Relaxed crystal structures

ZnBe2Si3N6 (C222), relaxed in r2SCAN:
{"group": "C222", "cell": {"a": 4.197, "b": 12.345, "c": 4.15}, "sites": [["Zn", "2a", 0, 0, 0], ["Si", "2c", 0.5, 0, 0.5], ["Be", "4h", 0, 0.1704, 0.5], ["Si", "4g", 0, 0.3311, 0], ["N", "8l", 0.275, 0.0906, 0.2705], ["N", "4k", 0.25, 0.25, 0.7657]]}

ZnBe2Si3N6 (C2), relaxed in r2SCAN:
{"group": "C2", "cell": {"a": 4.164, "b": 12.351, "c": 4.173, "beta": 90.13}, "sites": [["Be", "2a", 0, 0, 0], ["Si", "2b", 0, 0.5011, 0.5], ["Zn", "2b", 0, 0.1714, 0.5], ["Si", "2a", 0, 0.6701, 0], ["Be", "2b", 0, 0.8393, 0.5], ["Si", "2a", 0, 0.3405, 0], ["N", "4c", 0.2749, 0.0801, 0.2339], ["N", "4c", 0.2672, 0.2608, 0.7789], ["N", "4c", 0.2433, 0.4195, 0.2588]]}

ZnBe3P2N6 (P1), relaxed in r2SCAN:
{"group": "P1", "cell": {"a": 5.012, "b": 5.007, "c": 4.659, "alpha": 90.36, "beta": 89.98, "gamma": 60.09}, "sites": [["Zn", "1a", 0.833, 0.503, 0], ["Be", "1a", 0.4939, 0.161, 0.0026], ["Be", "1a", 0.1808, 0.4715, 0.5083], ["Be", "1a", 0.5036, 0.8302, 0.5073], ["P", "1a", 0.8247, 0.1565, 0.4902], ["P", "1a", 0.1749, 0.8198, -0.0161], ["N", "1a", 0.835, 0.4699, 0.4256], ["N", "1a", 0.5195, 0.1539, 0.3776], ["N", "1a", 0.2087, 0.5006, 0.8747], ["N", "1a", 0.4507, 0.8674, 0.8743], ["N", "1a", 0.8465, 0.1068, 0.8513], ["N", "1a", 0.1454, 0.8444, 0.3508]]}

ZnBe3P2N6 (P1), relaxed in r2SCAN:
{"group": "P1", "cell": {"a": 5.028, "b": 5.017, "c": 4.886, "alpha": 98.6, "beta": 98.31, "gamma": 120.6}, "sites": [["P", "1a", 0.9167, 0.0833, 0], ["Zn", "1a", 0.5758, 0.3995, -0.0084], ["Be", "1a", 0.2484, 0.7347, -0.0177], ["P", "1a", 0.098, 0.9155, 0.4977], ["Be", "1a", 0.3845, 0.5564, 0.4768], ["Be", "1a", 0.7428, 0.2424, 0.4788], ["N", "1a", 0.2382, 0.4358, 0.1101], ["N", "1a", 0.9814, 0.8221, 0.1349], ["N", "1a", 0.6278, 0.0703, 0.1131], ["N", "1a", 0.4322, 0.2598, 0.5747], ["N", "1a", 0.8141, 0.9512, 0.6331], ["N", "1a", 0.1129, 0.6306, 0.6047]]}

ZnBeBPN4 (I-4), relaxed in r2SCAN:
{"group": "I-4", "cell": {"a": 4.115, "c": 7.654}, "sites": [["Zn", "2a", 0, 0, 0], ["B", "2b", 0, 0, 0.5], ["Be", "2c", 0, 0.5, 0.25], ["P", "2d", 0, 0.5, 0.75], ["N", "8g", 0.3032, 0.274, 0.13]]}

ZnBe2Si3N6 (Pm), relaxed in r2SCAN:
{"group": "Pm", "cell": {"a": 5.121, "b": 2.91, "c": 7.423, "beta": 103.4}, "sites": [["Zn", "1a", 0, 0, 0], ["Si", "1b", 0.4981, 0.5, -0.0079], ["Be", "1a", 0.7782, 0, 0.3313], ["Si", "1b", 0.2895, 0.5, 0.3367], ["Be", "1a", 0.557, 0, 0.6623], ["Si", "1b", 0.0613, 0.5, 0.6542], ["N", "1a", 0.0985, 0, 0.2712], ["N", "1b", 0.5759, 0.5, 0.2407], ["N", "1a", 0.8664, 0, 0.5794], ["N", "1b", 0.3671, 0.5, 0.5778], ["N", "1a", 0.6158, 0, 0.9091], ["N", "1b", 0.1625, 0.5, 0.8913]]}

ZnBe2Si3N6 (Cm), relaxed in r2SCAN:
{"group": "Cm", "cell": {"a": 5.128, "b": 8.858, "c": 4.765, "beta": 89.84}, "sites": [["Zn", "2a", 0.833, 0, 0], ["Si", "4b", 0.3439, 0.1696, -0.0039], ["Si", "2a", 0.1741, 0, 0.4848], ["Be", "4b", 0.6771, 0.1659, 0.4948], ["N", "2a", 0.8464, 0, 0.4177], ["N", "4b", 0.3373, 0.1623, 0.3609], ["N", "2a", 0.2188, 0, 0.8575], ["N", "4b", 0.6539, 0.1878, 0.864]]}

BeSiN2 (Cm), relaxed in r2SCAN:
{"group": "Cm", "cell": {"a": 4.991, "b": 8.612, "c": 4.675, "beta": 90.06}, "sites": [["Be", "2a", 0.833, 0, 0], ["Si", "4b", 0.3477, 0.1705, -0.0103], ["Si", "2a", 0.1655, 0, 0.4748], ["Be", "4b", 0.679, 0.1618, 0.4824], ["N", "2a", 0.8427, 0, 0.3653], ["N", "4b", 0.3389, 0.1642, 0.3603], ["N", "2a", 0.1867, 0, 0.8582], ["N", "4b", 0.674, 0.1695, 0.8652]]}

ZnBeAlSi2BN6 (P1), relaxed in r2SCAN:
{"group": "P1", "cell": {"a": 5.092, "b": 5.087, "c": 4.716, "alpha": 90.06, "beta": 90.23, "gamma": 59.86}, "sites": [["Zn", "1a", 0.833, 0.5, 0], ["B", "1a", 0.4805, 0.1762, 0.0049], ["Si", "1a", 0.1547, 0.8266, 0.0045], ["Be", "1a", 0.1665, 0.4891, 0.5094], ["Al", "1a", 0.4849, 0.8459, 0.5033], ["Si", "1a", 0.8091, 0.1679, 0.5005], ["N", "1a", 0.8355, 0.4827, 0.429], ["N", "1a", 0.4915, 0.1817, 0.3473], ["N", "1a", 0.1344, 0.84, 0.3757], ["N", "1a", 0.2219, 0.4803, 0.8797], ["N", "1a", 0.4405, 0.899, 0.9001], ["N", "1a", 0.8022, 0.1194, 0.8735]]}

MgZn2O3 (Immm), relaxed in r2SCAN:
{"group": "Immm", "cell": {"a": 3.007, "b": 9.005, "c": 4.246}, "sites": [["Mg", "2a", 0, 0, 0], ["Zn", "4g", 0, 0.3324, 0], ["O", "2c", 0.5, 0.5, 0], ["O", "4h", 0, 0.3367, 0.5]]}

ZnBe2Si3N6 (C2), relaxed in r2SCAN:
{"group": "C2", "cell": {"a": 9.209, "b": 4.165, "c": 11.758, "beta": 107.56}, "sites": [["Zn", "4c", 0.1695, 0, 0.044], ["Be", "4c", 0.0055, 0.5021, 0.3798], ["Be", "4c", 0.1754, 0.0047, 0.2996], ["Si", "4c", 0.0116, 0.496, 0.1357], ["Si", "4c", 0.1533, 0.0007, 0.7779], ["Si", "4c", 0.1651, 0.0032, 0.5393], ["N", "2a", 0, 0.6812, 0], ["N", "2b", 0, 0.7632, 0.5], ["N", "4c", 0.0075, 0.7524, 0.2544], ["N", "4c", 0.1422, 0.2414, 0.8935], ["N", "4c", 0.1583, 0.2472, 0.6588], ["N", "4c", 0.1732, 0.2537, 0.4222], ["N", "4c", 0.1794, 0.2765, 0.1848]]}
